Relaxed surfaces of Fe5MgO9 (P-1)

Miller indices refer to the conventional cell with roughly a = 5.1 Å, b = 5.0 Å, c = 13.8 Å, alpha = 90.7°, beta = 88.9°, gamma = 120.6°. A slab's termination, or an adsorbate's site, needn't be the most stable one. Unless it was free, the lattice is the bulk crystal's, which may come from another functional.

A (001) slab (10 Fe, 2 Mg and 18 O atoms, net moment 8 μB), relaxed in r2SCAN+U:
30
Lattice="5.0101 0 0 2.4518 4.3997 0 0 0 27.5163" pbc="T T F"
O 3.456 2.941 8.021
O 5.81 4.197 8.012
O 5.754 1.476 8.076
Fe 2.544 1.397 8.195
Fe 2.474 4.316 8.864
Fe 5.01 2.873 9.29
O 4.091 1.321 10.248
O 1.745 2.947 10.269
O 4.068 4.394 10.293
Fe 2.532 1.336 11.32
Fe 2.468 4.215 11.731
O 1.053 1.243 12.514
O 3.212 2.631 12.555
O 5.841 4.392 12.611
Mg 5.05 2.753 13.433
Mg 2.57 1.244 14.103
O 4.227 4.002 14.929
O 4.41 1.371 14.972
O 1.562 2.758 15.025
Fe 2.588 4.19 15.801
Fe 5.083 2.663 16.224
O 6.004 4.021 17.233
O 0.862 1.053 17.252
O 3.52 2.687 17.297
Fe 2.609 1.132 18.24
Fe 2.583 4.084 18.662
Fe 5.07 2.608 19.398
O 4.169 1.056 19.521
O 1.861 2.528 19.459
O 4.259 4.212 19.526

A (001) slab with H added as an adsorbate (10 Fe, 1 H, 2 Mg and 18 O atoms, net moment 9 μB), relaxed in r2SCAN+U with the first 9 atoms held:
31
Lattice="5.0101 0 0 2.4518 4.3997 0 0 0 27.5163" pbc="T T F"
Fe 2.535 1.385 6.586
O 5.761 1.456 6.793
O 3.441 2.926 6.755
O 5.814 4.198 6.758
Fe 2.48 4.311 7.658
Fe 5.009 2.851 8.06
O 4.172 1.295 9.02
O 1.746 2.944 9.033
O 4.064 4.342 9.055
Fe 2.55 1.348 10.027
Fe 2.479 4.228 10.489
O 1.042 1.237 11.274
O 3.221 2.649 11.308
O 5.842 4.399 11.336
Mg 5.054 2.766 12.192
Mg 2.558 1.278 12.829
O 4.332 1.379 13.739
O 1.589 2.774 13.75
O 4.227 4.09 13.758
Fe 2.507 4.224 14.516
Fe 5.045 2.75 14.923
O 0.779 1.306 16.249
O 3.483 2.833 16.202
O 5.986 4.134 16.186
Fe 2.584 1.282 17.005
Fe 2.658 4.159 17.518
Fe 5.189 2.811 17.739
O 4.217 1.259 18.446
O 1.889 2.674 18.388
O 4.344 4.331 18.359
H 3.751 1.206 19.288

A (001) slab with H added as an adsorbate (10 Fe, 1 H, 2 Mg and 18 O atoms, net moment 7 μB), relaxed in r2SCAN+U with the first 9 atoms held:
31
Lattice="5.0101 0 0 2.4518 4.3997 0 0 0 27.5163" pbc="T T F"
Fe 2.535 1.385 6.586
O 5.761 1.456 6.793
O 3.441 2.926 6.755
O 5.814 4.198 6.758
Fe 2.48 4.311 7.658
Fe 5.009 2.851 8.06
O 4.172 1.295 9.02
O 1.746 2.944 9.033
O 4.064 4.342 9.055
Fe 2.546 1.344 10.027
Fe 2.481 4.224 10.489
O 1.049 1.244 11.265
O 3.216 2.634 11.301
O 5.849 4.396 11.348
Mg 5.045 2.766 12.194
Mg 2.562 1.242 12.816
O 4.364 1.362 13.748
O 4.231 4.027 13.683
O 1.585 2.718 13.778
Fe 2.584 4.205 14.493
Fe 5.15 2.593 14.917
O 6.12 3.837 16.09
O 0.971 0.867 16.175
O 3.737 2.489 16.246
Fe 2.755 0.93 16.966
Fe 2.64 3.799 17.471
Fe 5.225 2.216 17.692
O 1.959 2.24 18.283
O 4.299 0.792 18.374
O 4.428 3.885 18.405
H 4.65 4.294 19.249

A (001) slab with H added as an adsorbate (10 Fe, 1 H, 2 Mg and 18 O atoms, net moment 7 μB), relaxed in r2SCAN+U with the first 9 atoms held:
31
Lattice="5.0101 0 0 2.4518 4.3997 0 0 0 27.5163" pbc="T T F"
Fe 2.535 1.385 6.586
O 5.761 1.456 6.793
O 3.441 2.926 6.755
O 5.814 4.198 6.758
Fe 2.48 4.311 7.658
Fe 5.009 2.851 8.06
O 4.172 1.295 9.02
O 1.746 2.944 9.033
O 4.064 4.342 9.055
Fe 2.521 1.412 10.019
Fe 2.477 4.305 10.366
O 3.475 0.047 11.245
O 0.973 1.221 11.269
O 3.161 2.832 11.279
Mg 5.015 2.831 12.133
Mg 2.503 1.368 12.806
O 4.277 1.468 13.682
O 6.563 2.858 13.716
O 4.209 4.16 13.716
Fe 2.48 4.333 14.447
Fe 5.013 2.819 14.888
O 0.753 1.256 16.133
O 5.911 4.146 16.12
O 3.473 2.852 16.245
Fe 2.542 1.285 16.955
Fe 2.401 4.152 17.466
Fe 4.999 2.596 17.72
O 1.733 2.59 18.301
O 4.075 1.158 18.368
O 4.192 4.264 18.395
H 1.935 0.291 19.237

A (001) slab with H added as an adsorbate (10 Fe, 1 H, 2 Mg and 18 O atoms, net moment 7 μB), relaxed in r2SCAN+U with the first 9 atoms held:
31
Lattice="5.0101 0 0 2.4518 4.3997 0 0 0 27.5163" pbc="T T F"
Fe 2.535 1.385 6.586
O 5.761 1.456 6.793
O 3.441 2.926 6.755
O 5.814 4.198 6.758
Fe 2.48 4.311 7.658
Fe 5.009 2.851 8.06
O 4.172 1.295 9.02
O 1.746 2.944 9.033
O 4.064 4.342 9.055
Fe 2.545 1.378 10.028
Fe 2.499 4.278 10.437
O 3.321 0.111 11.215
O 1.082 1.335 11.192
O 3.234 2.669 11.207
Mg 5.046 2.835 12.07
Mg 2.546 1.357 12.74
O 4.329 1.452 13.636
O 6.6 2.872 13.649
O 4.221 4.147 13.659
Fe 2.514 4.325 14.437
Fe 5.051 2.817 14.82
O 0.793 1.257 16.088
O 5.949 4.14 16.072
O 3.507 2.853 16.191
Fe 2.584 1.283 16.903
Fe 2.443 4.149 17.428
Fe 5.044 2.593 17.661
O 4.116 1.16 18.315
O 1.771 2.588 18.257
O 4.237 4.261 18.342
H 1.981 0.288 19.182

A (001) slab with H added as an adsorbate (10 Fe, 1 H, 2 Mg and 18 O atoms, net moment 7 μB), relaxed in r2SCAN+U with the first 9 atoms held:
31
Lattice="5.0101 0 0 2.4518 4.3997 0 0 0 27.5163" pbc="T T F"
Fe 2.535 1.385 6.586
O 5.761 1.456 6.793
O 3.441 2.926 6.755
O 5.814 4.198 6.758
Fe 2.48 4.311 7.658
Fe 5.009 2.851 8.06
O 4.172 1.295 9.02
O 1.746 2.944 9.033
O 4.064 4.342 9.055
Fe 2.547 1.346 10.028
Fe 2.474 4.228 10.488
O 3.387 0.003 11.344
O 1.045 1.245 11.264
O 3.207 2.642 11.308
Mg 5.043 2.763 12.185
Mg 2.545 1.272 12.825
O 4.206 4.062 13.689
O 4.339 1.369 13.76
O 6.535 2.764 13.765
Fe 2.54 4.198 14.504
Fe 5.051 2.705 14.904
O 0.808 1.141 16.107
O 3.447 2.741 16.109
O 5.931 3.965 16.19
Fe 2.576 1.161 16.918
Fe 2.538 4.235 17.476
Fe 4.932 2.729 17.66
O 4.09 1.215 18.286
O 4.194 4.27 18.342
O 1.763 2.587 18.35
H 2.025 2.226 19.204

A (001) slab with H added as an adsorbate (10 Fe, 1 H, 2 Mg and 18 O atoms, net moment 9 μB), relaxed in r2SCAN+U with the first 9 atoms held:
31
Lattice="5.0101 0 0 2.4518 4.3997 0 0 0 27.5163" pbc="T T F"
Fe 2.535 1.385 6.586
O 5.761 1.456 6.793
O 3.441 2.926 6.755
O 5.814 4.198 6.758
Fe 2.48 4.311 7.658
Fe 5.009 2.851 8.06
O 4.172 1.295 9.02
O 1.746 2.944 9.033
O 4.064 4.342 9.055
Fe 2.55 1.34 10.029
Fe 2.479 4.221 10.491
O 1.054 1.236 11.271
O 3.227 2.639 11.295
O 5.839 4.39 11.338
Mg 5.058 2.756 12.187
Mg 2.564 1.268 12.828
O 4.342 1.369 13.728
O 1.614 2.766 13.767
O 4.242 4.063 13.756
Fe 2.527 4.238 14.522
Fe 5.066 2.728 14.926
O 0.805 1.161 16.184
O 5.965 4.053 16.165
O 3.526 2.758 16.292
Fe 2.596 1.191 17.002
Fe 2.455 4.056 17.522
Fe 5.054 2.497 17.762
O 4.128 1.063 18.417
O 1.785 2.494 18.351
O 4.248 4.167 18.44
H 1.988 0.189 19.285

A (001) slab (10 Fe, 2 Mg and 18 O atoms, net moment 8 μB), relaxed in r2SCAN+U with the first 9 atoms held:
30
Lattice="5.0101 0 0 2.4518 4.3997 0 0 0 27.5163" pbc="T T F"
Fe 2.535 1.385 6.586
O 5.761 1.456 6.793
O 3.441 2.926 6.755
O 5.814 4.198 6.758
Fe 2.48 4.311 7.658
Fe 5.009 2.851 8.06
O 4.172 1.295 9.02
O 1.746 2.944 9.033
O 4.064 4.342 9.055
Fe 2.549 1.341 10.029
Fe 2.481 4.222 10.489
O 1.054 1.237 11.263
O 3.211 2.634 11.305
O 5.849 4.399 11.347
Mg 5.052 2.756 12.182
Mg 2.565 1.252 12.839
O 4.406 1.374 13.717
O 4.223 4.009 13.671
O 1.551 2.77 13.757
Fe 2.581 4.184 14.528
Fe 5.07 2.665 14.992
O 0.864 1.062 15.985
O 3.445 2.711 15.998
O 6.007 4.064 15.966
Fe 2.608 1.155 16.96
Fe 2.578 4.098 17.359
O 1.856 2.553 18.228
O 4.179 1.084 18.265
O 4.255 4.211 18.263
Fe 5.084 2.624 18.445
